Relaxed point defects in TcV2 (P-3m1)

Each is one defect in a periodic cell, named by the atoms that it adds and removes. Nearby atoms may have rearranged, and its site needn't be the most stable one. Unless it was free, the lattice is the bulk crystal's, which may come from another functional.

One V vacancy (Tc27V53), relaxed in r2SCAN:
80
Lattice="6.3468 -3.6643 -7.7935 0 7.3286 -7.7935 6.3468 3.6643 7.7935" pbc="T T T"
V 6.347 3.665 -12.994
V 6.347 1.224 -11.298
V 4.253 4.898 -11.303
V 8.441 4.898 -11.303
V 6.347 3.715 -10.351
Tc 6.347 -1.221 -9.555
Tc 4.237 2.459 -9.55
Tc 8.456 2.459 -9.55
Tc 2.133 6.104 -9.55
Tc 10.561 6.104 -9.55
V 6.347 1.223 -8.669
V 4.276 4.911 -8.672
V 8.418 4.911 -8.672
Tc 2.122 3.668 -7.792
Tc 6.347 3.677 -7.794
Tc 10.572 3.668 -7.792
Tc 4.242 7.322 -7.794
Tc 8.452 7.322 -7.794
V 6.347 6.107 -6.98
V 6.347 -1.221 -6.923
V 4.229 2.446 -6.927
V 8.465 2.446 -6.927
V 2.117 6.103 -6.927
V 10.576 6.103 -6.927
Tc 6.347 1.236 -6.055
Tc 4.234 4.887 -6.035
Tc 8.46 4.887 -6.035
V 4.232 0 -5.201
V 8.462 0 -5.201
V 2.117 3.665 -5.205
V 6.347 3.665 -5.196
V 10.577 3.665 -5.205
V 4.232 7.328 -5.196
V 8.462 7.328 -5.196
Tc 6.347 -1.221 -4.277
V 4.234 2.427 -4.279
V 8.46 2.427 -4.279
V 2.103 6.117 -4.279
V 6.347 6.107 -4.276
V 10.591 6.117 -4.279
V 2.118 1.22 -3.504
V 6.347 1.197 -3.51
V 10.576 1.22 -3.504
V 4.229 4.885 -3.504
V 8.464 4.885 -3.504
V 6.347 8.552 -3.504
V 4.276 -0.026 -2.558
V 8.418 -0.026 -2.558
V 2.118 3.666 -2.59
V 6.347 3.662 -2.581
V 10.575 3.666 -2.59
V 4.229 7.33 -2.581
V 8.465 7.33 -2.581
Tc 4.242 2.429 -1.757
Tc 8.451 2.429 -1.757
Tc 6.347 6.107 -1.749
V 2.117 1.221 -0.876
V 6.347 1.17 -0.879
V 10.577 1.221 -0.876
V 4.231 4.885 -0.867
V 8.463 4.885 -0.867
V 6.347 8.551 -0.867
Tc 2.117 3.665 -0.001
Tc 6.347 3.658 0.001
Tc 10.576 3.665 -0.001
Tc 6.347 10.991 -0.001
V 4.235 2.443 0.866
V 8.458 2.443 0.866
V 6.347 6.107 0.87
Tc 2.128 1.214 1.739
Tc 10.566 1.214 1.739
Tc 6.347 1.218 1.758
Tc 4.234 4.887 1.753
Tc 8.46 4.887 1.753
Tc 6.347 8.547 1.753
V 6.347 3.663 2.589
V 4.216 2.449 3.514
V 8.478 2.449 3.514
V 6.347 6.107 3.511
V 6.347 3.661 5.203

One Tc vacancy (Tc26V54), relaxed in r2SCAN:
80
Lattice="6.3468 -3.6643 -7.7935 0 7.3286 -7.7935 6.3468 3.6643 7.7935" pbc="T T T"
V 6.347 3.664 -13.056
V 6.347 1.224 -11.293
V 4.234 4.884 -11.293
V 8.46 4.884 -11.293
V 6.347 3.664 -10.375
Tc 6.347 -1.231 -9.541
Tc 4.232 2.443 -9.546
Tc 8.461 2.443 -9.546
Tc 2.108 6.112 -9.541
Tc 6.347 6.106 -9.546
Tc 10.586 6.112 -9.541
V 6.347 1.217 -8.652
V 4.227 4.888 -8.652
V 8.466 4.888 -8.652
Tc 4.237 -0.01 -7.793
Tc 2.11 3.674 -7.793
Tc 6.347 3.664 -7.785
V 6.347 -1.276 -6.932
V 4.229 2.442 -6.924
V 8.464 2.442 -6.924
V 2.068 6.135 -6.932
V 6.347 6.109 -6.924
V 10.626 6.135 -6.932
Tc 6.347 1.213 -6.038
Tc 4.224 4.89 -6.038
Tc 8.469 4.89 -6.038
V 4.234 0 -5.208
V 8.46 0 -5.208
V 2.116 3.667 -5.208
V 6.347 3.664 -5.2
V 10.577 3.667 -5.208
V 4.23 7.327 -5.208
V 8.464 7.327 -5.208
V 6.347 -1.231 -4.29
V 4.231 2.443 -4.284
V 8.462 2.443 -4.284
V 2.108 6.112 -4.29
V 6.347 6.107 -4.284
V 10.586 6.112 -4.29
V 2.108 1.217 -3.503
V 6.347 1.222 -3.51
V 10.586 1.217 -3.503
V 4.231 4.886 -3.51
V 8.462 4.886 -3.51
V 6.347 8.559 -3.503
V 4.23 0.002 -2.586
V 8.464 0.002 -2.586
V 2.116 3.662 -2.586
V 6.347 3.664 -2.593
V 10.577 3.662 -2.586
V 4.234 7.329 -2.586
V 8.46 7.329 -2.586
Tc 4.224 2.439 -1.755
Tc 8.469 2.439 -1.755
Tc 6.347 6.115 -1.755
V 2.068 1.194 -0.861
V 6.347 1.219 -0.87
V 10.626 1.194 -0.861
V 4.229 4.887 -0.87
V 8.464 4.887 -0.87
V 6.347 8.605 -0.861
Tc 4.22 0 0
Tc 8.474 0 0
Tc 2.11 3.654 0
Tc 6.347 3.664 -0.008
Tc 4.237 7.339 0
V 4.227 2.441 0.859
V 8.466 2.441 0.859
V 6.347 6.112 0.859
Tc 2.108 1.217 1.747
Tc 10.586 1.217 1.747
Tc 6.347 8.559 1.747
Tc 6.347 1.223 1.752
Tc 4.232 4.885 1.752
Tc 8.461 4.885 1.752
V 6.347 3.664 2.581
V 4.234 2.444 3.499
V 8.46 2.444 3.499
V 6.347 6.104 3.499
V 6.347 3.664 5.263
